Relaxed structures: P6422 TaSi2(0001) on Cmcm Hf3AlN(001)

7 cells of TaSi2(0001) on 8 of Hf3AlN(001), with [1-540] along [210]; the film is strained by +4.5% and +3.7% in the plane and −1.5% along its normal. The learned potential PET-MAD placed the film on the substrate, for up to three pairs of terminations. DFT then relaxed up to 6 Å on each side of the interface, with the rest of the substrate held and the rest of the film rigid, and the same atoms of each slab alone.

The interface (24 Al, 72 Hf, 24 N, 84 Si and 42 Ta atoms), relaxed in r2SCAN+rVV10:
246
Lattice="6.5896 11.3254 0 -6.5896 11.3254 0 0 0 38.4" pbc="T T F"
Hf 0.003 4.183 7.025
Hf -4.939 9.846 7.025
Hf -1.645 9.846 7.025
Hf 1.65 9.846 7.025
Hf 4.945 9.846 7.025
Hf -3.292 15.508 7.025
Hf 0.003 15.508 7.025
Hf 3.297 15.508 7.025
N -1.65 5.598 7.185
N 1.645 5.599 7.185
N -3.297 11.261 7.185
N -0.002 11.261 7.185
N 3.292 11.261 7.185
N -1.65 16.924 7.185
N 1.645 16.924 7.185
N -0.002 22.587 7.185
Hf -3.297 7.094 7.631
Hf -0.003 7.094 7.631
Hf 3.292 7.094 7.631
Hf -4.945 12.757 7.631
Hf -1.65 12.757 7.631
Hf 1.645 12.757 7.631
Hf 4.939 12.757 7.631
Hf -0.003 18.42 7.631
Al 0.007 2.844 9.494
Hf -1.645 5.199 9.514
Hf 1.649 5.199 9.514
Al -4.936 8.507 9.494
Al -1.641 8.507 9.494
Al 1.654 8.507 9.494
Al 4.949 8.507 9.494
Hf -3.293 10.862 9.514
Hf 0.002 10.862 9.514
Hf 3.297 10.862 9.514
Al -3.288 14.17 9.494
Al 0.007 14.17 9.494
Al 3.301 14.17 9.494
Hf -1.645 16.525 9.514
Hf 1.649 16.525 9.514
Hf 0.002 22.187 9.514
Hf -3.295 7.125 11.365
Hf -0.001 7.125 11.365
Hf 3.294 7.125 11.365
Hf -4.943 12.788 11.365
Hf -1.648 12.788 11.365
Hf 1.647 12.788 11.365
Hf 4.942 12.788 11.365
Hf -0.001 18.451 11.365
N 0 0 11.716
N -1.647 5.663 11.716
N 1.647 5.663 11.716
N -3.295 11.325 11.716
N 0 11.325 11.716
N 3.295 11.325 11.716
N -1.647 16.988 11.716
N 1.647 16.988 11.716
Hf 0 4.207 12.088
Hf -4.942 9.87 12.088
Hf -1.647 9.87 12.088
Hf 1.647 9.87 12.088
Hf 4.942 9.87 12.088
Hf -3.295 15.532 12.088
Hf 0 15.532 12.088
Hf 3.295 15.532 12.088
Hf 0.01 0.479 13.937
Al -1.637 2.817 13.939
Hf -1.641 6.136 13.938
Hf 1.65 6.113 13.934
Al -3.293 8.46 13.938
Al 0.025 8.453 13.943
Al 3.284 8.467 13.94
Hf -3.303 11.786 13.927
Hf 0 11.816 13.926
Hf 3.295 11.829 13.931
Al -1.669 14.144 13.931
Hf -1.656 17.47 13.926
Hf 1.649 17.464 13.942
Al -0.003 19.795 13.948
Al -4.932 14.127 13.973
Al 1.642 14.136 13.954
Hf -1.623 9.835 15.81
Hf 1.668 9.893 15.847
Hf 4.932 9.888 15.826
Hf -0.033 15.523 15.829
Hf 0.001 4.19 15.879
Hf -4.934 9.832 15.861
Hf -3.29 15.514 15.891
Hf 3.298 15.516 15.861
N -1.634 5.638 16.131
N -6.572 11.294 16.127
N -3.295 11.285 16.124
N 0.015 11.335 16.106
N 3.277 11.347 16.117
N -1.66 16.985 16.117
N 1.633 16.985 16.146
N 1.651 5.635 16.154
Hf 3.269 7.117 16.431
Hf -1.678 12.75 16.386
Hf 4.961 12.768 16.438
Hf -3.295 7.101 16.466
Hf 0.035 7.108 16.492
Hf -4.928 12.763 16.538
Hf -0.007 18.462 16.481
Hf 1.625 12.871 16.562
Hf -3.085 10.725 18.319
Hf 0.039 10.863 18.3
Hf 1.534 16.314 18.32
Hf 1.656 5.119 18.45
Hf -1.649 5.26 18.403
Al -1.587 8.349 18.405
Al 4.78 8.537 18.431
Hf 3.235 11.106 18.406
Al -0.35 14.083 18.397
Hf -1.603 16.836 18.421
Hf 0.015 22.187 18.382
Al -0.088 2.648 18.498
Al -4.896 8.434 18.453
Al 1.67 8.523 18.452
Al -3.254 14.029 18.549
Al 3.461 14.071 18.591
Si -3.196 8.929 20.506
Si -0.211 0.896 20.648
Si 1.6 3.031 20.621
Si 2.55 7.617 20.632
Si 1.69 10.459 20.573
Si -1.287 11.316 20.574
Ta 0.844 13.192 20.641
Si 2.73 15.487 20.621
Si -0.211 15.875 20.569
Si -1.189 18.576 20.611
Si 0.652 20.72 20.606
Si -2.139 6.454 20.742
Ta -0.156 8.355 20.699
Si 3.631 12.643 20.677
Si -1.935 13.747 20.68
Ta 1.67 18.089 20.709
Ta -1.131 3.57 20.792
Si 0.611 5.703 20.762
Ta 4.546 10.001 20.764
Ta -4.071 11.744 20.75
Ta -3.061 16.355 20.833
Si -3.503 6.396 22.833
Ta 4.007 7.538 22.836
Si 1.22 8.016 22.819
Si -1.663 8.779 22.765
Ta -4.464 9.21 22.827
Si 3.062 10.327 22.819
Ta 0.251 10.809 22.79
Si -2.553 11.272 22.79
Si -5.441 11.988 22.834
Si 2.192 12.856 22.781
Si -0.63 13.57 22.818
Ta -3.492 14.07 22.838
Si 4.008 15.235 22.845
Ta 1.208 15.654 22.81
Si 0.197 18.43 22.798
Si -0.65 20.956 22.835
Si 0.298 3.171 22.861
Si 2.085 5.498 22.867
Ta -0.717 5.983 22.911
Ta 4.981 12.426 22.867
Si -1.559 16.114 22.851
Si -0.593 2.173 25
Ta 1.199 4.336 25.003
Si -1.727 4.879 25.014
Si 2.993 6.499 24.994
Si 0.357 7.036 25.001
Ta -2.567 7.581 24.967
Ta 2.138 9.191 24.969
Si -0.771 9.738 24.96
Si -3.414 10.261 24.979
Si 3.931 11.344 24.991
Si 1.285 11.871 24.968
Ta -1.602 12.422 24.962
Si -4.521 12.976 24.987
Ta 3.076 14.037 24.967
Si 0.192 14.592 24.98
Si -2.462 15.105 24.991
Si 2.22 16.728 24.989
Ta -0.675 17.281 24.984
Si 1.118 19.441 24.976
Si -1.547 19.964 24.985
Ta 0.258 22.131 24.982
Si -0.174 0.874 27.145
Si 1.636 2.944 27.14
Si 0.767 5.728 27.145
Si -2.13 6.18 27.14
Si 2.577 7.798 27.14
Si -2.998 8.964 27.145
Si 1.709 10.582 27.145
Si -1.189 11.033 27.14
Si 3.518 12.651 27.14
Si -2.057 13.817 27.145
Si 2.65 15.435 27.145
Si -0.247 15.887 27.14
Si -1.115 18.671 27.145
Si 0.694 20.741 27.14
Ta -1.152 3.526 27.152
Ta -0.211 8.38 27.152
Ta 4.496 9.998 27.152
Ta -3.976 11.616 27.152
Ta 0.731 13.233 27.152
Ta -3.035 16.469 27.152
Ta 1.672 18.087 27.152
Si 0.279 3.193 29.283
Si 2.124 5.471 29.282
Ta -0.685 5.95 29.29
Si -3.486 6.428 29.283
Ta 4.022 7.568 29.29
Si 1.22 8.046 29.283
Si -1.641 8.707 29.282
Ta -4.451 9.185 29.29
Si 3.066 10.325 29.282
Ta 0.256 10.803 29.29
Si -2.545 11.282 29.283
Si -5.407 11.943 29.282
Ta 4.963 12.421 29.29
Si 2.162 12.9 29.283
Si -0.7 13.56 29.282
Ta -3.509 14.039 29.29
Si 4.007 15.178 29.282
Ta 1.197 15.657 29.29
Si -1.604 16.136 29.283
Si 0.242 18.414 29.282
Si -0.662 20.99 29.283
Ta 1.203 4.333 31.322
Ta -2.563 7.569 31.322
Ta 2.144 9.187 31.322
Ta -1.621 12.423 31.322
Ta 3.085 14.041 31.322
Ta -0.68 17.277 31.322
Ta 0.261 22.13 31.322
Si -0.651 2.26 31.44
Si -1.652 4.787 31.442
Si 3.054 6.405 31.442
Si 0.29 7.114 31.44
Si 4.997 8.732 31.44
Si -0.711 9.641 31.442
Si -3.475 10.35 31.44
Si 3.996 11.259 31.442
Si 1.232 11.968 31.44
Si -4.476 12.877 31.442
Si 0.23 14.495 31.442
Si -2.534 15.204 31.44
Si 2.173 16.821 31.44
Si 1.172 19.349 31.442

The strained slab of P6422 TaSi2(0001) alone (84 Si and 42 Ta atoms), relaxed in r2SCAN+rVV10:
126
Lattice="6.5896 11.3254 0 -6.5896 11.3254 0 0 0 24" pbc="T T F"
Si 3.583 16.402 5.124
Si -3.979 14.159 5.915
Si 5.692 12.292 6.172
Si 2.401 8.068 6.517
Si -0.243 15.774 6.507
Si -1.007 18.448 6.532
Ta -1.38 3.492 6.64
Si -1.987 6.561 6.619
Si 1.819 10.542 6.603
Si -1.198 11.122 6.605
Si 3.382 12.612 6.581
Si -1.795 13.707 6.569
Si 2.441 15.057 6.634
Ta 1.612 17.637 6.634
Ta -0.23 8.626 6.738
Si -5.935 10.268 6.696
Ta -3.798 11.762 6.693
Ta -2.948 16.488 6.714
Si 0.992 4.508 6.799
Ta 4.504 9.971 6.759
Ta 0.732 13.076 6.769
Si 0.208 3.152 8.742
Si 2.112 5.567 8.745
Si -3.45 6.477 8.691
Ta 4.025 7.592 8.704
Si 1.197 7.994 8.735
Si -5.441 12 8.685
Ta -3.526 14.055 8.681
Si 0.265 18.462 8.685
Ta -0.659 5.927 8.786
Si -1.687 8.762 8.759
Ta -4.456 9.221 8.772
Si 3.069 10.356 8.794
Ta 0.285 10.792 8.805
Si -2.512 11.226 8.775
Ta 4.951 12.423 8.79
Si 2.181 12.817 8.818
Si -0.693 13.592 8.809
Si 3.968 15.183 8.78
Ta 1.19 15.685 8.803
Si -1.575 16.064 8.755
Si -0.607 20.946 8.759
Si -0.587 2.153 10.927
Ta 1.198 4.328 10.9
Si -1.702 4.871 10.91
Si 3.027 6.508 10.907
Si 0.344 7.02 10.918
Ta -2.556 7.556 10.91
Ta 2.155 9.177 10.916
Si -0.779 9.716 10.915
Si -3.434 10.248 10.912
Si 3.952 11.35 10.93
Si 1.309 11.858 10.946
Ta -1.611 12.413 10.93
Si -4.513 12.973 10.882
Ta 3.088 14.033 10.932
Si 0.167 14.588 10.943
Si -2.495 15.09 10.898
Si 2.254 16.738 10.92
Ta -0.669 17.272 10.891
Si 1.137 19.44 10.895
Si -1.527 19.948 10.908
Ta 0.287 22.135 10.902
Si -0.168 0.867 13.075
Si 1.641 2.936 13.07
Ta -1.147 3.518 13.082
Si 0.773 5.72 13.075
Si -2.124 6.172 13.07
Si 2.583 7.79 13.07
Ta -0.205 8.372 13.082
Si -2.992 8.956 13.075
Ta 4.502 9.99 13.082
Si 1.714 10.574 13.075
Si -1.183 11.026 13.07
Ta -3.971 11.608 13.082
Si 3.524 12.644 13.07
Ta 0.736 13.226 13.082
Si -2.051 13.81 13.075
Si 2.656 15.428 13.075
Si -0.242 15.88 13.07
Ta -3.029 16.462 13.082
Ta 1.678 18.079 13.082
Si -1.11 18.663 13.075
Si 0.7 20.733 13.07
Si 0.285 3.185 15.213
Si 2.13 5.463 15.212
Ta -0.68 5.942 15.22
Si -3.481 6.421 15.213
Ta 4.027 7.56 15.22
Si 1.226 8.039 15.213
Si -1.636 8.699 15.212
Ta -4.445 9.178 15.22
Si 3.071 10.317 15.212
Ta 0.262 10.796 15.22
Si -2.539 11.275 15.213
Si -5.401 11.935 15.212
Ta 4.968 12.414 15.22
Si 2.167 12.893 15.213
Si -0.694 13.553 15.212
Ta -3.504 14.032 15.22
Si 4.013 15.171 15.212
Ta 1.203 15.65 15.22
Si -1.598 16.128 15.213
Si 0.247 18.407 15.212
Si -0.657 20.982 15.213
Ta 1.208 4.326 17.252
Ta -2.557 7.562 17.252
Ta 2.15 9.18 17.252
Ta -1.616 12.415 17.252
Ta 3.091 14.033 17.252
Ta -0.675 17.269 17.252
Ta 0.267 22.123 17.252
Si -0.646 2.253 17.37
Si -1.647 4.78 17.372
Si 3.06 6.398 17.372
Si 0.296 7.106 17.37
Si 5.003 8.724 17.37
Si -0.705 9.633 17.372
Si -3.47 10.342 17.37
Si 4.002 11.251 17.372
Si 1.237 11.96 17.37
Si -4.471 12.869 17.372
Si 0.236 14.487 17.372
Si -2.528 15.196 17.37
Si 2.179 16.814 17.37
Si 1.177 19.341 17.372

The interface (24 Al, 72 Hf, 24 N, 84 Si and 42 Ta atoms), relaxed in r2SCAN+rVV10:
246
Lattice="6.5896 11.3254 0 -6.5896 11.3254 0 0 0 38.4" pbc="T T F"
Al 0.001 2.787 6.96
Al -1.646 8.45 6.96
Al 1.649 8.45 6.96
Al -3.293 14.113 6.96
Al 0.001 14.113 6.96
Al 3.296 14.113 6.96
Al -1.646 19.775 6.96
Al 1.649 19.775 6.96
Hf -1.649 5.165 7.201
Hf 1.646 5.165 7.201
Hf -3.296 10.828 7.201
Hf -0.001 10.828 7.201
Hf 3.293 10.828 7.201
Hf -1.649 16.491 7.201
Hf 1.646 16.491 7.201
Hf -0.001 22.153 7.201
Hf -3.296 7.123 8.926
Hf -0.001 7.123 8.926
Hf 3.294 7.123 8.926
Hf -4.943 12.785 8.926
Hf -1.649 12.785 8.926
Hf 1.646 12.785 8.926
Hf 4.941 12.785 8.926
Hf -0.001 18.448 8.926
N -1.648 5.649 9.329
N 1.647 5.649 9.329
N -3.296 11.312 9.329
N -0.001 11.312 9.329
N 3.294 11.312 9.329
N -1.648 16.974 9.329
N 1.647 16.974 9.329
N -0.001 22.637 9.329
Hf -0.001 4.194 9.665
Hf -4.943 9.857 9.665
Hf -1.648 9.857 9.665
Hf 1.646 9.857 9.665
Hf 4.941 9.857 9.665
Hf -3.296 15.52 9.665
Hf -0.001 15.52 9.665
Hf 3.294 15.519 9.665
Hf 0.001 0.471 11.501
Hf -1.647 6.134 11.501
Hf 1.648 6.134 11.501
Al -3.294 8.445 11.511
Al 0.001 8.445 11.511
Al 3.296 8.445 11.511
Hf -3.294 11.796 11.501
Hf 0.001 11.796 11.501
Hf 3.295 11.796 11.501
Al -4.941 14.108 11.511
Al -1.646 14.108 11.511
Al 1.649 14.108 11.511
Al 4.943 14.108 11.511
Hf -1.647 17.459 11.501
Hf 1.648 17.459 11.501
Al 0.001 19.771 11.511
Hf 0 4.207 13.338
Hf -4.942 9.87 13.338
Hf -1.647 9.87 13.338
Hf 1.647 9.87 13.338
Hf 4.942 9.87 13.338
Hf -3.295 15.532 13.338
Hf 0 15.532 13.338
Hf 3.295 15.532 13.338
N 0 0 13.71
N -1.647 5.663 13.71
N 1.647 5.663 13.71
N -3.295 11.325 13.71
N 0 11.325 13.71
N 3.295 11.325 13.71
N -1.647 16.988 13.71
N 1.647 16.988 13.71
Hf -3.281 7.122 14.082
Hf 0.004 7.117 14.084
Hf 3.279 7.118 14.09
Hf -4.946 12.764 14.066
Hf -1.641 12.783 14.114
Hf 1.651 12.776 14.073
Hf 4.94 12.783 14.079
Hf -0.012 18.452 14.102
Hf -1.634 5.214 15.923
Hf -3.28 10.788 15.873
Hf 3.259 10.864 15.897
Al -3.37 14.16 15.925
Hf -1.656 16.482 15.874
Hf -0.01 22.146 15.882
Al 0.023 2.837 15.957
Hf 1.637 5.235 15.967
Al 4.85 8.493 15.994
Hf 0.042 10.898 15.96
Al 0.084 14.181 15.977
Al 3.287 14.201 15.96
Hf 1.653 16.613 15.967
Al 1.654 19.753 16.012
Al -1.581 8.45 16.054
Al 1.612 8.454 16.106
Hf -1.684 12.773 17.835
N 0.013 0.036 17.942
N -3.264 11.254 17.935
N 3.351 11.425 17.907
N -1.653 16.97 17.91
N -1.633 5.63 17.97
Hf -4.902 12.734 17.987
Hf 4.963 12.854 18.004
Hf -0.156 18.495 18.001
Hf 1.725 12.932 18.073
N 1.791 5.444 18.229
Hf -0.003 7.005 18.247
Hf 3.232 7.1 18.169
Hf -3.271 7.153 18.25
N 0.026 11.468 18.178
N 1.487 17.113 18.251
Hf -4.98 9.853 18.427
Hf -3.1 15.417 18.399
Hf -0.001 4.125 18.477
Hf -1.565 9.932 18.543
Hf 4.95 9.96 18.468
Hf 0.018 15.524 18.495
Hf 3.248 15.642 18.486
Hf 1.748 10.021 18.637
Si -3.281 13.296 20.363
Si 0.562 2.346 20.455
Ta -0.259 12.537 20.502
Si 1.672 14.588 20.521
Si -2.013 18.278 20.548
Si -0.18 20.234 20.5
Si 1.573 7.577 20.579
Si -3.918 8.551 20.564
Si 2.509 12.051 20.646
Ta 0.797 17.602 20.624
Si -0.357 5.307 20.75
Si -3.032 5.907 20.711
Si 5.306 11.672 20.668
Ta 4.433 14.327 20.71
Si -1.431 15.777 20.675
Ta 2.39 4.877 20.751
Ta -1.232 7.988 20.785
Ta 3.487 9.481 20.909
Si 0.568 9.962 20.93
Si -2.328 10.82 20.897
Ta -5.016 11.237 20.899
Si -1.73 13.128 22.699
Ta 0.162 15.158 22.745
Si -0.76 2.694 22.814
Si 1.046 5.069 22.85
Ta 3.008 7.133 22.825
Si -2.678 8.289 22.849
Si 1.079 12.379 22.772
Ta -4.545 13.574 22.801
Si 2.97 14.712 22.798
Si -2.671 15.65 22.804
Si 2.088 17.218 22.789
Si -0.75 17.953 22.776
Ta 1.128 20.007 22.81
Si 0.054 0.182 22.86
Ta -1.728 5.503 22.907
Si 0.191 7.558 22.869
Si 4.98 9.156 22.882
Si 2.047 9.88 22.941
Si -3.612 10.765 22.939
Ta 3.905 11.923 22.878
Ta -0.819 10.338 22.977
Si -0.865 14.117 24.945
Ta 0.154 3.864 24.984
Si 1.981 6.033 24.996
Si -0.685 6.552 25.022
Ta -3.612 7.084 24.978
Si 4.031 8.162 24.995
Ta 1.09 8.708 25.018
Si -1.847 9.246 25.042
Si -4.495 9.758 25.024
Ta 5.814 10.342 25.02
Si 2.896 10.899 25.032
Si 0.269 11.426 25.021
Ta -2.642 11.976 24.982
Si -5.565 12.517 24.989
Si 4.958 13.034 24.999
Ta 2.022 13.566 24.961
Si -3.521 14.628 24.984
Si 3.817 15.715 25.004
Si 1.156 16.239 24.965
Ta -1.707 16.807 24.954
Si 0.092 18.963 24.985
Si 0.594 2.47 27.152
Ta 2.514 4.67 27.164
Si -0.274 5.254 27.157
Si -3.171 5.706 27.152
Si 1.536 7.324 27.152
Ta -1.252 7.906 27.164
Si -4.039 8.49 27.157
Ta 3.455 9.524 27.164
Si 0.668 10.107 27.157
Si -2.23 10.559 27.152
Ta -5.018 11.142 27.164
Si 5.374 11.725 27.157
Si 2.477 12.177 27.152
Ta -0.311 12.759 27.164
Si -3.098 13.343 27.157
Ta 4.396 14.377 27.164
Si 1.609 14.961 27.157
Si -1.288 15.413 27.152
Ta 0.631 17.613 27.164
Si -2.157 18.197 27.157
Si -0.347 20.267 27.152
Si -0.762 2.719 29.296
Si 1.083 4.997 29.294
Ta -1.727 5.476 29.302
Ta 2.98 7.094 29.302
Si 0.179 7.572 29.296
Si -2.683 8.233 29.294
Si 4.886 9.19 29.296
Si 2.024 9.851 29.294
Ta -0.785 10.329 29.302
Si -3.586 10.808 29.296
Si -6.448 11.469 29.294
Ta 3.922 11.947 29.302
Si 1.121 12.426 29.296
Si -1.741 13.086 29.294
Ta -4.551 13.565 29.302
Si 2.966 14.704 29.294
Ta 0.156 15.183 29.302
Si -2.645 15.662 29.296
Si 2.062 17.28 29.296
Si -0.8 17.94 29.294
Ta 1.097 20.037 29.302
Ta 0.161 3.859 31.334
Ta -3.604 7.095 31.334
Ta 1.103 8.713 31.334
Ta 5.81 10.331 31.334
Ta -2.663 11.949 31.334
Ta 2.044 13.567 31.334
Ta -1.721 16.803 31.334
Si 2.013 5.931 31.454
Si -0.751 6.64 31.452
Si 3.956 8.258 31.452
Si -1.752 9.167 31.454
Si -4.517 9.876 31.452
Si 2.955 10.785 31.454
Si 0.19 11.494 31.452
Si -5.518 12.403 31.454
Si 4.897 13.112 31.452
Si -0.811 14.021 31.454
Si -3.575 14.729 31.452
Si 3.896 15.639 31.454
Si 1.132 16.347 31.452
Si 0.131 18.875 31.454
